Relaxed structures: CoSn on amorphous HfO2

The learned potential PET-MAD made the oxide and the electrode by melting and quenching. DFT then relaxed the atoms toward forces of 0.1 eV/Å.

A periodic stack of oxide and electrode (Co32Hf42O84Sn32), relaxed in r2SCAN:
190
Lattice="10.5 0 0 0 10.5 0 0 0 27.3281" pbc="T T T"
O 9.228 3.356 0.095
Hf 4.295 5.986 0.058
Hf 5.798 0.443 0.351
O 7.325 9.503 0.827
O 1.599 2.469 0.861
Hf 7.284 7.358 0.955
O 0.522 8.019 1.103
O 9.377 1.065 1.548
O 0.964 4.954 1.521
O 5.93 5.962 1.458
O 3.767 4.577 1.561
O 3.528 7.157 1.596
O 2.202 10.225 1.596
O 4.938 9.794 1.784
Hf 0.167 9.935 1.916
O 6.385 1.427 2.123
O 8.87 6.702 2.185
Hf 2.304 3.536 2.467
Hf 0.319 6.533 2.514
Hf 3.403 8.962 2.683
O 6.849 7.961 2.883
Hf 7.146 9.962 2.944
Hf 4.666 5.765 3.009
O 9.17 9.141 3.037
Hf 9.456 2.186 3.336
O 3.308 2.017 3.395
O 1.51 7.948 3.484
O 0.408 0.586 3.599
Hf 5.298 2.028 3.703
O 0.697 3.304 3.682
O 5.594 4.089 3.74
O 2.901 5.004 3.98
O 4.456 7.548 4.039
O 8.351 3.675 4.129
O 8.215 0.882 4.157
Hf 8.426 7.444 4.231
O 5.595 0.095 4.266
O 9.994 5.965 4.337
O 2.804 9.923 4.505
Hf 1.793 1.298 4.981
O 6.845 6.383 5.106
O 7.591 9.182 5.071
Hf 1.607 8.506 5.426
O 10.22 2.053 5.502
Hf 9.991 4.216 5.535
Hf 6.777 4.261 5.509
O 10.051 8.38 5.462
Hf 9.472 10.393 5.541
O 6.089 2.26 5.628
Hf 2.895 4.7 5.949
Hf 5 7.3 5.923
O 2.803 2.738 5.951
Hf 6.461 0.086 6.133
O 2.954 7.182 6.226
O 1.015 10.353 6.23
O 4.892 5.223 6.342
O 1.053 4.909 6.518
O 8.386 4.439 6.63
O 5.41 9.023 6.798
O 8.236 0.313 6.972
Sn 6.191 1.163 9.641
Sn 9.453 8.65 9.597
Sn 0.878 3.681 9.933
Sn 5.367 8.823 9.887
Sn 9.377 1.28 10.256
Sn 2.322 9.104 10.408
Sn 5.811 6.045 10.989
Co 0.699 7.417 11.045
Sn 8.485 4.06 11.228
Sn 2.799 6.029 11.384
Co 4.177 10.474 11.488
Sn 4.646 2.637 11.614
Co 10.455 9.82 11.743
Sn 1.883 1.093 11.893
Sn 7.485 9.669 11.905
Co 0.435 5.25 11.964
Co 7.124 1.788 12.083
Co 2.34 3.615 12.07
Sn 8.98 6.934 12.133
Co 0.04 2.857 12.465
Co 6.344 4.285 12.737
Co 9.3 1.025 12.821
Sn 4.472 8.578 13.169
Co 5.531 0.462 13.291
Co 4.511 5.97 13.341
Co 6.728 7.045 13.273
Sn 0.997 8.254 13.478
Co 8.277 3.053 13.616
Co 9.149 9.32 13.843
Co 4.005 3.729 13.925
Co 2.191 5.177 13.904
Co 0.668 0.31 14.009
Co 1.645 2.647 14.094
Co 6.075 2.509 14.216
Sn 10.157 4.682 14.279
Co 7.709 0.872 14.395
Co 6.651 9.264 14.436
Co 2.929 7.342 14.704
Sn 3.721 1.269 14.84
Co 9.986 2.131 14.858
Sn 6.622 4.97 15.205
Co 5.41 7.193 15.294
Sn 8.384 7.501 15.314
Co 3.922 5.418 15.551
Co 7.948 2.897 15.922
Co 2.521 3.618 15.858
Co 1.507 1.261 16.11
Co 4.898 3.245 16.191
Sn 2.38 9.397 16.199
Sn 9.436 10.486 16.16
Co 9.239 5.387 16.481
Sn 1.419 5.901 16.475
Sn 6.321 1.128 16.683
Co 3.48 7.317 17.028
Sn 5.568 8.845 17.108
Sn 0.009 3.168 17.238
Co 7.157 6.671 17.388
Sn 3.072 2.478 17.998
Sn 4.775 5.347 17.972
Sn 9.63 7.27 18.122
Sn 7.621 4.144 18.209
Sn 0.765 0.209 18.404
Sn 2.049 7.893 19.055
Sn 6.739 7.39 19.621
O 5.952 1.697 20.165
Hf 4.815 3.236 20.469
O 8.842 0.352 20.568
O 6.6 9.099 20.841
O 0.595 5.319 20.867
O 3.469 4.817 21.082
O 8.105 6.849 21.213
Hf 7.03 0.504 21.288
Hf 1.738 3.765 21.312
O 5.54 6.898 21.251
Hf 0.06 0.311 21.462
O 3.426 2.289 21.586
O 0.391 2.297 21.698
O 2.081 10.283 21.864
O 5.883 4.222 21.954
Hf 9.802 6.184 22.03
O 10.38 8.755 22.185
Hf 4.486 5.808 22.527
Hf 6.902 7.942 22.564
O 7.753 1.853 22.691
O 9.199 4.361 22.704
O 5.504 0.623 22.884
Hf 1.847 8.487 22.86
Hf 3.556 0.744 22.973
O 2.764 6.698 23.015
Hf 7.34 3.704 23.202
O 7.634 9.751 23.216
O 1.567 3.887 23.292
O 10.206 0.629 23.461
O 0.396 6.53 23.705
O 8.509 7.34 23.723
O 3.571 9.289 23.662
Hf 10.363 2.698 23.81
O 5.464 7.344 23.838
O 3.98 4.67 24.173
Hf 9.505 9.228 24.193
Hf 7.002 0.881 24.524
O 6.023 2.767 24.623
Hf 1.982 5.474 24.612
O 1.058 9.006 24.588
O 3.101 1.585 24.727
O 7.591 4.996 24.737
O 8.567 2.568 24.915
O 10.458 4.397 25.12
Hf 9.301 6.203 25.306
Hf 4.51 8.524 25.35
Hf 4.225 3.149 25.54
O 8.579 10.483 25.487
O 5.688 10.19 25.661
O 0.595 2.038 25.857
O 3.097 6.98 25.856
O 9.651 8.097 25.925
O 2.615 4.258 26.269
Hf 7.433 3.897 26.412
O 0.755 6.174 26.372
O 2.939 9.494 26.436
Hf 1.186 8.208 26.539
O 5.456 4.339 26.709
Hf 9.323 1.315 26.825
O 7.174 1.738 26.802
O 5.586 7.493 26.787
Hf 2.229 0.856 26.923
Hf 0.655 3.995 27.05
O 8.166 5.856 26.989
O 4.149 1.634 27.143
O 0.358 10.302 27.133

A periodic stack of oxide and electrode (Co32Hf42O84Sn32), relaxed in r2SCAN:
190
Lattice="10.5 0 0 0 10.5 0 0 0 27.0298" pbc="T T T"
O 0.708 1.067 0.129
O 6.659 9.184 0.173
O 4.651 1.32 0.295
O 9.298 8.27 0.33
Hf 7.609 0.426 0.451
O 7.229 2.39 0.768
O 1.038 6.005 1.002
Hf 2.491 7.67 1.032
O 3.749 9.349 1.173
O 4.705 3.566 1.454
O 9.214 0.206 1.644
O 2.475 1.516 1.757
O 9.74 3.531 1.758
O 7.163 7.431 1.837
O 4.219 6.835 1.893
Hf 5.506 8.659 1.889
Hf 0.373 1.663 2.095
O 6.304 0.041 2.268
O 6.699 4.963 2.34
O 1.254 8.515 2.294
Hf 9.819 8.653 2.297
Hf 4.454 1.629 2.391
Hf 7.807 3.339 2.681
O 9.464 6.678 2.733
Hf 4.488 5.013 2.809
Hf 0.273 5.066 2.753
O 2.43 5.037 3.091
O 6.326 2.176 3.538
Hf 7.406 6.503 3.639
O 0.645 0.435 3.666
O 0.735 3.077 3.667
O 8.869 1.865 3.803
O 3.765 0.362 3.852
O 3.915 3.074 3.917
O 5.856 8.254 3.882
O 8.582 9.162 3.854
Hf 7.429 0.414 4.144
O 8.557 4.702 4.113
O 5.559 5.577 4.468
Hf 2.233 3.795 4.838
O 0.596 5.41 4.832
O 0.577 8.318 4.786
Hf 2.013 9.987 4.883
O 3.051 8.129 4.958
Hf 10.273 1.596 5.359
O 8.277 7.084 5.377
O 5.946 0.131 5.485
Hf 4.326 1.512 5.585
O 2.175 1.893 5.589
Hf 4.881 8.748 5.585
O 8.681 0.261 5.808
Hf 1.658 6.837 5.824
Hf 9.447 8.774 5.814
O 3.019 5.33 5.976
Hf 9.131 5.165 6.064
O 10.005 3.329 6.299
O 0.579 10.353 6.264
Hf 5.357 5.142 6.438
O 3.558 10.244 6.364
O 4.785 3.197 6.48
O 7.277 4.845 6.7
O 5.263 7.257 6.753
O 10.297 6.884 6.861
Sn 3.031 7.749 8.47
Co 9.363 7.362 8.575
Sn 0.002 9.581 9.201
Sn 3.472 0.445 9.37
Sn 6.407 0.448 9.384
Sn 4.768 5.072 9.536
Sn 2.271 3.301 9.6
Sn 0.809 6.009 9.64
Sn 6.991 7.969 9.626
Sn 9.377 1.736 9.818
Sn 8.38 5.027 9.784
Co 4.563 8.703 10.344
Co 2.144 9.075 10.501
Co 1.269 0.985 10.691
Co 3.103 6.846 10.841
Co 0.039 3.696 10.947
Co 9.292 8.01 10.896
Sn 5.312 2.43 11.42
Co 5.29 6.777 11.427
Co 6.438 4.625 11.555
Co 9.954 5.879 11.843
Co 1.11 7.538 11.832
Co 1.711 5.2 11.939
Co 0.276 9.666 11.903
Sn 8.181 10.107 11.986
Co 5.552 10.47 11.974
Co 4.003 4.729 12.069
Co 9.992 1.484 12.389
Sn 7.675 6.663 12.487
Sn 3.013 10.284 12.492
Sn 1.851 2.573 12.584
Sn 8.218 3.179 12.602
Co 3.175 6.646 13.294
Co 9.75 7.992 13.288
Co 10.479 4.247 13.363
Sn 5.383 8.392 13.407
Co 5.497 5.764 13.61
Co 0.807 6.344 13.789
Co 1.533 8.682 13.899
Co 2.327 4.474 14.071
Co 8.236 0.936 14.247
Sn 5.715 0.889 14.406
Sn 4.689 3.539 14.411
Sn 0.281 0.269 14.453
Co 9.914 2.639 14.84
Co 7.068 7.031 14.955
Sn 8.557 4.979 15.227
Sn 8.331 9.107 15.268
Co 4.53 7.064 15.398
Co 2.079 7.006 15.549
Co 10.05 7.161 15.551
Sn 3.447 9.475 15.613
Co 0.641 4.997 15.678
Co 3.377 5.11 15.982
Co 5.883 5.152 15.995
Sn 1.699 2.806 16.187
Sn 8.1 2.126 16.47
Sn 0.747 8.851 16.956
Sn 6.329 7.38 17.368
Sn 9.983 5.842 17.842
Sn 3.371 7.019 17.807
Sn 4.23 3.765 17.886
Sn 7.122 4.454 18.14
Sn 1.81 4.904 19.512
O 6.907 0.013 20.321
O 9.013 2.764 20.277
O 1.802 2.95 20.521
Hf 3.674 2.184 20.834
O 5.602 2.765 20.824
Hf 8.453 4.875 20.821
O 3.889 0.338 21.148
Hf 7.412 1.767 21.074
O 4.639 8.173 21.09
O 4.875 5.376 21.223
O 0.632 0.453 21.283
O 2.072 5.984 21.315
O 7.654 6.585 21.289
O 10.31 4.674 21.519
Hf 0.093 2.346 21.572
Hf 5.557 9.839 21.568
O 9.946 7.761 21.899
Hf 3.774 6.796 22.105
O 7.505 3.823 22.246
O 8.91 1.447 22.521
Hf 5.466 4.12 22.533
Hf 0.361 9.486 22.515
O 6.356 1.017 22.717
O 3.767 2.806 22.715
Hf 0.522 6.214 22.685
O 1.922 8.085 22.834
Hf 8.055 7.56 22.979
O 6.386 8.851 23.221
O 0.93 2.55 23.428
O 9.083 9.356 23.537
O 3.886 5.107 23.566
O 9.084 5.866 23.585
O 6.367 5.717 23.851
O 4.218 7.592 24.074
Hf 7.674 1.434 24.2
O 1.437 5.227 24.157
Hf 2.598 3.501 24.297
O 0.867 10.084 24.422
O 6.431 3.05 24.681
O 9.017 2.926 24.84
Hf 7.934 4.634 24.765
O 0.399 7.428 24.909
Hf 2.424 8.386 24.856
O 7.908 7.954 25.19
Hf 5.736 9.076 25.195
Hf 0.29 1.858 25.346
Hf 4.744 5.874 25.275
O 2.469 1.717 25.373
O 3.848 9.769 25.415
O 6.524 0.444 25.518
Hf 9.781 9.041 25.498
O 9.031 0.509 25.773
O 3.981 4.028 25.829
O 0.908 3.675 25.998
Hf 0.612 5.626 26.089
O 2.769 6.724 26.123
O 9.051 5.594 26.279
O 6.517 5.039 26.37
O 5.558 7.365 26.352
Hf 5.529 3.035 26.682
O 1.645 9.062 26.682
Hf 2.739 0.446 26.946
Hf 7.571 6.966 26.949

A periodic stack of oxide and electrode (Co32Hf42O84Sn32), relaxed in r2SCAN:
190
Lattice="10.5 0 0 0 10.5 0 0 0 26.8248" pbc="T T T"
O 0.743 0.991 0.097
Hf 4.901 4.072 0.116
Hf 1.19 4.161 0.201
O 6.156 0.837 0.258
Hf 2.212 10.15 0.593
Hf 5.774 9.44 0.891
O 6.787 5.14 1.052
O 8.037 2.345 1.167
O 10.219 3.427 1.31
O 1.555 5.949 1.323
O 9.237 6.206 1.286
Hf 9.725 0.975 1.387
O 6.95 7.768 1.383
O 3.829 0.384 1.477
O 4.226 5.899 1.506
O 4.969 2.906 1.718
O 2.482 3.59 1.756
O 2.233 8.509 1.866
O 9.865 9.365 2.01
Hf 8.533 4.335 2.072
Hf 0.216 7.485 2.055
Hf 6.38 1.6 2.225
O 1.345 0.82 2.427
O 7.1 10.22 2.393
O 4.862 8.523 2.525
Hf 5.857 6.664 2.589
Hf 3.285 1.952 2.752
Hf 2.769 5.218 3.077
O 9.304 0.985 3.455
O 7.345 2.864 3.514
O 6.88 5.246 3.623
O 9.482 4.866 3.746
O 1.612 6.991 3.665
Hf 3.312 8.409 3.746
Hf 8.424 9.373 3.745
O 4.939 1.077 3.784
O 9.67 7.552 3.817
O 4.109 3.765 4.029
O 4.213 6.515 4.092
O 7.199 7.793 4.066
Hf 0.678 0.664 4.396
O 2.28 1.886 4.529
O 1.618 4.452 4.534
O 1.886 9.533 4.569
Hf 8.243 6.219 4.895
O 7.343 0.138 5.131
Hf 8.188 2.02 5.102
Hf 5.967 4.214 5.232
O 9.974 9.597 5.232
Hf 0.687 7.874 5.349
O 4.642 8.95 5.429
O 10.169 2.21 5.507
Hf 5.315 0.448 5.662
Hf 10.462 4.264 5.682
O 8.225 4.114 5.787
Hf 2.939 3.324 5.9
O 6.311 2.359 5.953
O 6.432 6.115 5.999
O 10.021 6.305 6.07
O 2.517 7.337 6.074
Hf 4.466 6.942 6.255
O 4.3 4.802 6.354
O 3.868 1.598 6.562
O 1.373 3.786 6.987
Sn 2.442 0.436 8.007
Sn 6.318 10.411 8.811
Sn 10.334 0.513 9.349
Sn 4.371 6.746 9.273
Sn 4.764 2.408 9.704
Sn 0.219 7.418 10.022
Sn 7.438 7.73 9.974
Sn 2.35 4.263 10.139
Sn 6.712 4.77 10.131
Sn 3.699 9.634 10.25
Co 2.337 1.672 10.357
Sn 9.705 3.459 10.408
Co 2.6 7.055 11.171
Co 1.169 9.433 11.159
Co 6.819 9.953 11.159
Co 4.366 5.377 11.443
Co 0.47 5.399 11.46
Co 5.144 7.761 11.483
Co 10.403 1.307 11.732
Co 4.687 1.086 11.856
Co 5.711 3.461 12.005
Sn 9.259 9.512 11.964
Sn 7.6 1.673 12.067
Co 1.128 3.216 12.28
Co 3.468 3.067 12.354
Co 7.422 7.943 12.621
Sn 2.219 0.731 12.736
Co 2.454 5.209 12.71
Sn 8.756 5.762 12.663
Co 3.191 8.92 12.657
Co 6.181 5.901 12.788
Sn 5.54 9.686 13.247
Co 9.439 3.11 13.265
Sn 1.183 7.507 13.323
Co 4.12 6.867 13.47
Co 7.196 3.851 13.618
Co 4.491 4.639 13.855
Co 0.407 4.841 13.867
Co 7.852 10.107 14.154
Sn 10.103 0.879 14.341
Sn 5.245 2.151 14.278
Sn 2.213 3.16 14.656
Co 6.14 7.779 14.738
Co 7.823 2.017 14.948
Sn 8.754 7.95 14.946
Co 2.456 5.672 14.975
Co 8.992 4.517 15.136
Sn 3.502 8.93 15.182
Co 0.175 6.52 15.461
Sn 6.571 5.333 15.555
Co 5.826 0.066 15.68
Co 4.336 6.604 15.915
Co 4.343 3.976 16.115
Co 0.75 4.427 16.345
Sn 9.472 2.711 16.845
Sn 8.194 10.459 16.781
Sn 5.947 2.204 17.178
Sn 1.934 7.09 17.151
Sn 5.986 8.286 17.203
Sn 9.184 5.864 17.429
Sn 2.438 2.75 17.521
Sn 3.722 10.395 17.618
Sn 4.278 5.273 18.19
Co 3.955 7.694 18.557
O 4.276 4.424 20.216
O 0.94 6.775 20.351
O 4.067 8.172 20.399
O 0.859 10.19 20.462
O 1.378 3.116 20.616
O 9.399 4.65 20.712
O 6.622 6.397 20.711
O 6.547 2.784 20.912
Hf 0.811 4.939 21.133
Hf 4.477 6.304 21.197
O 3.817 1.086 21.274
Hf 7.56 4.624 21.312
Hf 0.59 8.419 21.328
Hf 0.707 1.397 21.386
O 9.102 8.472 21.371
Hf 4.571 2.958 21.617
O 6.413 10.003 21.565
O 9.288 1.369 21.823
Hf 7.263 8.09 21.781
Hf 4.271 9.693 21.776
O 2.773 5.731 22.201
Hf 7.341 1.412 22.314
O 2.339 9.1 22.421
O 5.563 4.835 22.543
O 5.141 7.69 22.629
O 8.129 5.984 22.915
O 7.789 3.378 23.042
O 0.512 4.803 23.135
O 1.551 1.392 23.183
O 5.444 1.906 23.231
O 3.343 3.359 23.28
O 0.397 7.639 23.349
O 7.284 8.468 23.718
O 4.452 9.95 23.876
Hf 2.384 4.97 24.067
O 7.624 0.662 24.235
Hf 6.851 4.776 24.161
Hf 3.702 1.579 24.315
Hf 9.831 6.122 24.257
Hf 1.751 8.872 24.328
O 10.432 10.014 24.437
Hf 5.282 8.204 24.606
O 3.122 7.234 24.68
Hf 0.502 1.472 24.936
Hf 8.554 9.458 24.994
O 2.437 0.151 25.341
O 1.622 3.145 25.326
O 9.389 2.465 25.406
O 8.452 5.203 25.431
O 5.97 6.297 25.363
O 0.882 5.656 25.558
O 9.194 7.631 25.606
O 6.427 3.505 25.69
Hf 7.58 1.835 25.898
O 4.141 2.476 25.948
O 6.756 8.782 26.024
O 3.297 5.043 26.076
O 1.44 8.405 26.394
Hf 7.677 6.706 26.639
O 4.245 8.546 26.606
O 8.711 0.137 26.658
Hf 2.893 6.998 26.789

A periodic stack of oxide and electrode (Co32Hf42O84Sn32), relaxed in r2SCAN:
190
Lattice="10.5 0 0 0 10.5 0 0 0 26.9564" pbc="T T T"
Hf 6.138 4.857 0.056
O 9.512 8.829 0.132
O 5.208 0.821 0.213
Hf 3.666 7.533 0.293
Hf 3.707 2.438 0.35
O 1.742 1.898 0.68
Hf 7.839 7.651 0.711
O 9.376 3.353 0.97
O 7.686 0.151 1.126
O 9.607 6.503 1.074
O 1.946 6.874 1.248
O 3.668 9.262 1.436
O 5.97 3.291 1.489
O 4.477 6.093 1.511
Hf 7.788 2.199 1.745
O 7.255 5.791 1.735
O 6.08 8.204 1.666
O 1.182 9.979 1.744
Hf 5.564 10.235 1.843
O 3.396 3.831 1.887
Hf 9.694 9.979 2.017
O 3.884 1.326 2.318
Hf 9.391 4.957 2.287
O 8.533 8.398 2.566
Hf 2.568 5.604 2.682
O 0.787 4.345 2.798
O 9.216 1.158 2.964
O 6.374 1.359 3.094
O 8.153 3.58 3.146
Hf 5.789 6.395 3.076
Hf 2.692 10.38 3.11
Hf 4.765 3.054 3.31
O 4.832 9.9 3.781
O 3.913 6.688 3.955
O 1.597 1.309 4.071
O 6.011 4.627 4.13
O 10.236 9.471 4.089
O 9.017 5.877 4.157
O 1.383 6.391 4.301
Hf 1.276 3.211 4.427
O 3.115 4.217 4.356
Hf 8.33 8.213 4.512
O 6.394 7.62 4.579
O 2.593 9.183 4.852
Hf 9.403 0.917 5.029
O 9.857 2.934 5
O 7.821 10.057 4.979
Hf 6.011 0.714 5.136
O 4.694 2.139 5.059
Hf 7.848 3.905 5.113
Hf 4.546 8.448 5.361
O 7.59 1.996 5.663
Hf 2.746 5.873 5.777
Hf 0.786 8.897 5.77
Hf 10.236 5.867 5.882
O 9.515 7.795 6.038
O 1.212 4.438 6.114
O 0.063 0.078 6.438
O 5.312 9.874 6.414
O 8.641 4.925 6.584
O 4.081 7.043 6.619
O 1.309 7.077 6.713
Sn 3.017 4.237 9.076
Sn 5.941 4.519 9.305
Sn 6.365 1.386 9.366
Sn 3.357 0.33 9.789
Sn 0.137 3.966 9.987
Sn 8.746 6.237 10.134
Sn 9.546 1.354 10.57
Sn 6.075 8.569 10.585
Sn 3.1 6.786 10.695
Co 4.177 2.637 10.823
Co 6.516 6.046 11.291
Sn 9.157 8.948 11.377
Co 7.35 0.19 11.577
Co 2.246 4.333 11.636
Co 4.61 4.732 11.596
Co 3.833 9.12 11.736
Co 5.068 0.765 11.759
Sn 6.89 3.001 11.829
Sn 1.393 9.585 11.973
Sn 2.317 1.925 12.445
Sn 0.236 5.8 12.434
Co 10.473 3.142 12.533
Co 8.356 4.96 12.453
Co 4.849 7.083 12.571
Co 2.103 7.322 13.062
Co 5.813 9.341 13.071
Co 4.862 2.799 13.37
Co 6.047 5.048 13.441
Sn 7.38 7.208 13.468
Sn 9.07 1.273 13.557
Co 6.56 1.023 13.65
Co 4.128 0.49 13.758
Sn 3.553 5.357 13.87
Co 1.549 3.997 14.02
Co 8.217 9.462 14.048
Co 1.82 0.143 14.455
Sn 3.646 8.57 14.475
Co 7.042 3.181 14.598
Sn 0.114 8.346 14.557
Co 0.63 2.089 14.723
Sn 9.365 4.244 14.775
Co 3.032 2.304 14.988
Co 0.904 5.889 14.988
Co 5.355 1.698 15.44
Co 4.855 3.938 15.496
Co 10.187 0.135 15.643
Sn 6.06 9.747 15.634
Co 7.759 1.127 15.862
Sn 6.68 5.597 15.947
Co 3.592 0.268 16.096
Co 2.199 7.321 16.239
Co 0.793 3.791 16.407
Co 1.633 1.399 16.705
Sn 3.073 5.016 16.897
Sn 8.565 9.296 16.897
Co 3.775 2.49 17.136
Sn 1.446 9.483 17.192
Sn 9.627 2.085 17.272
Sn 0.018 6.065 17.344
Sn 6.493 2.919 17.381
Sn 4.399 7.961 17.52
Sn 7.75 6.911 18.291
Sn 4.562 0.521 18.439
Sn 1.857 2.918 18.748
O 9.402 1.69 19.39
O 0.674 9.279 20.125
Hf 0.352 0.656 20.5
O 8.276 4.418 20.608
O 6.223 2.502 20.897
Hf 8.204 2.535 20.914
O 1.919 6.274 20.892
O 3.526 4.435 21.147
O 4.018 8.397 21.077
O 6.012 6.122 21.189
O 6.673 9.915 21.156
Hf 0.487 7.625 21.305
Hf 4.124 6.448 21.404
O 8.923 7.862 21.359
O 9.208 0.422 21.61
O 3.726 1.129 21.589
O 10.454 2.92 21.831
Hf 1.438 4.409 21.829
Hf 7.928 5.965 21.814
Hf 4.631 2.945 21.938
Hf 4.843 9.961 21.874
O 10.177 5.735 22.138
O 1.169 0.733 22.363
Hf 7.957 9.306 22.47
O 1.216 8.268 22.947
O 8.024 2.224 22.971
O 2.759 3.133 23.172
O 7.358 7.434 23.282
Hf 9.977 1.511 23.369
O 3.999 6.73 23.41
O 5.255 4.172 23.478
O 8.027 4.849 23.536
Hf 2.678 1.193 23.639
O 6.062 9.486 23.624
O 3.517 9.812 23.581
O 1.542 5.14 23.691
O 4.998 1.595 23.761
O 9.034 10.232 24.091
Hf 9.963 5.22 24.215
Hf 2.648 8.079 24.241
Hf 6.804 3.098 24.347
O 9.924 3.116 24.698
Hf 3.446 4.757 24.762
Hf 6.108 7.502 24.822
O 0.949 1.127 24.87
O 9.992 7.067 24.881
Hf 5.216 0.136 25.201
O 7.047 1.209 25.366
O 4.443 8.608 25.622
O 3.251 0.839 25.717
O 2.486 6.521 25.676
O 4.882 6.058 25.824
O 4.835 3.547 25.987
O 2.375 3.596 26.005
O 1.722 8.766 26.021
Hf 8.416 10.389 25.985
O 7.451 3.813 26.059
O 6.978 8.968 26.057
O 0.214 5.036 26.223
O 7.264 6.47 26.154
Hf 0.374 3.064 26.485
Hf 0.46 7.039 26.586
Hf 1.448 0.168 26.664
O 9.976 0.851 26.953

A periodic stack of oxide and electrode (Co32Hf42O84Sn32), relaxed in r2SCAN:
190
Lattice="10.5 0 0 0 10.5 0 0 0 27.3836" pbc="T T T"
Hf 0.964 1.493 0.185
O 7.674 5.309 0.447
Hf 7.591 1.268 0.649
Hf 10.182 8.715 0.558
O 9.495 2.155 0.686
O 5.618 2.194 1.019
O 1.013 10.189 1.143
O 10.264 4.795 1.179
O 8.77 10.024 1.244
O 1.271 7.765 1.515
O 6.667 7.396 1.577
O 2.198 5.416 1.732
O 3.748 9.64 1.766
O 6.385 10.295 1.75
O 5.474 4.779 1.913
O 9.352 7.48 1.972
O 1.138 2.393 2.074
O 7.671 3.211 2.152
Hf 9.674 3.243 2.547
Hf 7.289 5.551 2.501
Hf 0.569 6.155 2.594
Hf 7.786 8.788 2.643
Hf 2.029 9.203 2.756
O 3.851 1.521 3.012
Hf 5.454 3.016 2.963
Hf 5.056 10.393 3.253
O 9.213 5.151 3.46
O 1.275 0.274 3.781
Hf 2.135 2.3 3.763
O 0.975 4.122 3.989
O 7.513 6.947 3.96
O 6.223 1.537 4.125
O 9.19 2.122 4.133
O 1.141 7.713 4.069
O 3.843 3.634 4.221
O 6.39 9.217 4.213
O 8.955 9.561 4.173
O 6.763 4.319 4.338
O 3.66 9.163 4.255
Hf 10.125 0.515 5.034
Hf 8.456 5.802 5.338
Hf 7.395 2.564 5.535
O 1.056 2.046 5.566
O 4.788 6.259 5.738
O 10.478 5.939 5.842
Hf 4.269 8.128 5.883
Hf 7.569 9.276 5.878
Hf 0.623 3.991 5.959
Hf 4.333 4.37 5.971
Hf 0.675 7.855 6.014
O 8.161 0.722 6.173
O 8.893 3.909 6.169
O 8.603 7.601 6.293
O 0.076 9.665 6.401
O 5.801 3.169 6.584
O 2.453 4.316 6.633
O 2.492 7.928 6.712
O 5.794 8.99 6.77
Sn 1.306 0.221 9.188
Sn 9.116 7.836 9.705
Sn 6.224 7.237 10.039
Sn 9.827 2.159 10.141
Sn 7.21 0.227 10.191
Co 9.557 10.061 10.715
Sn 3.181 5.063 10.991
Sn 0.269 5.416 11.008
Sn 3.189 1.546 11.214
Sn 6.771 3.51 11.293
Sn 1.495 8.749 11.28
Co 5.658 1.239 11.83
Co 5.475 5.634 11.758
Co 7.548 8.722 11.788
Co 0.892 0.764 12.06
Co 8.299 1.687 12.299
Co 9.949 7.595 12.291
Sn 4.998 9.162 12.424
Co 4.389 3.354 12.534
Sn 7.879 6.223 12.49
Co 1.803 6.664 12.727
Sn 0.032 2.925 12.989
Co 2.743 10.083 13.067
Sn 9.451 9.925 13.186
Co 2.088 4.275 13.348
Co 3.879 5.653 13.495
Co 6.854 0.119 13.643
Co 10.247 5.474 13.611
Co 2.449 1.972 13.684
Co 6.384 2.435 13.679
Co 8.3 3.931 13.696
Co 6.06 4.756 13.789
Co 4.576 0.946 13.907
Co 5.676 7.083 13.875
Co 1.119 8.536 14.002
Co 7.474 8.436 14.146
Co 3.525 7.84 14.436
Co 0.602 0.745 14.579
Sn 8.506 1.682 15.018
Co 7.59 6.028 15.021
Sn 4.343 3.321 15.088
Co 5.378 9.389 15.057
Sn 1.854 6.045 15.239
Sn 9.574 7.715 15.278
Sn 2.713 10.065 15.566
Co 4.873 5.8 15.671
Co 6.031 1.242 15.751
Co 6.99 3.73 15.787
Sn 9.379 4.62 16.033
Co 7.723 9.869 16.044
Sn 1.543 2.579 16.059
Co 6.503 7.664 16.229
Sn 10.086 0.149 17.064
Sn 4.035 7.718 17.145
Co 0.962 4.698 17.279
Sn 6.592 5.487 17.59
Sn 4.084 1.839 17.772
Sn 5.837 9.971 17.767
Sn 7.276 2.325 17.907
Sn 3.381 4.809 17.906
Sn 8.281 8.25 18.063
Sn 0.448 6.888 18.274
Sn 1.962 9.45 18.366
Sn 10.259 2.894 18.561
O 6.79 5.451 19.756
O 0.239 6.468 20.441
O 2.255 2.043 20.791
Hf 6.77 7.208 20.847
O 4.835 7.417 20.96
O 8.986 4.131 21.108
Hf 1.683 0.211 21.228
O 7.243 1.72 21.262
Hf 7.05 3.813 21.276
O 10.191 10.064 21.291
O 4.978 3.086 21.388
O 3.764 10.41 21.439
Hf 0.248 4.754 21.55
O 8.511 8.112 21.469
O 1.942 8.629 21.462
O 6.361 9.673 21.485
Hf 0.008 8.006 21.729
O 2.427 5.053 21.939
Hf 5.436 1.045 21.963
Hf 3.082 3.147 22.18
Hf 3.885 8.557 22.178
Hf 8.202 10.234 22.165
O 6.824 5.861 22.304
O 0.788 3.106 22.634
O 0.225 6.045 23.144
O 1.504 0.407 23.292
O 7.168 3.638 23.311
O 9.036 1.233 23.428
O 4.035 1.789 23.419
O 6.573 0.753 23.613
O 0.057 8.474 23.704
O 4.403 6.005 23.826
O 2.651 7.831 23.841
Hf 2.325 5.713 23.885
O 4.824 9.092 23.905
O 8.119 9.178 23.852
Hf 0.192 1.911 24.099
Hf 6.344 5.389 24.209
O 2.676 3.756 24.327
Hf 7.528 2.239 24.758
Hf 1.479 9.428 24.803
O 6.426 7.438 24.862
Hf 6.564 9.639 24.94
Hf 9.676 7.138 25.026
O 9.376 3.088 25.085
O 5.63 3.506 25.217
O 8.146 5.638 25.33
Hf 4.289 7.542 25.325
Hf 3.916 2.418 25.382
O 0.549 0.589 25.723
O 5.148 0.805 25.817
O 2.75 6.236 25.894
O 0.153 5.688 26.025
O 0.519 8.282 26.131
O 3.081 9.149 26.092
O 7.662 0.537 26.151
O 5.407 5.876 26.413
O 8.625 8.062 26.547
O 7.486 3.033 26.73
O 0.936 3.315 26.66
Hf 9.319 4.264 26.75
O 5.559 8.743 26.704
O 2.901 1.305 26.915
O 3.723 3.818 27.018
Hf 6.953 7.067 26.981
Hf 2.022 4.928 27.236
Hf 4.213 10.272 27.262
Hf 5.763 4.056 27.37
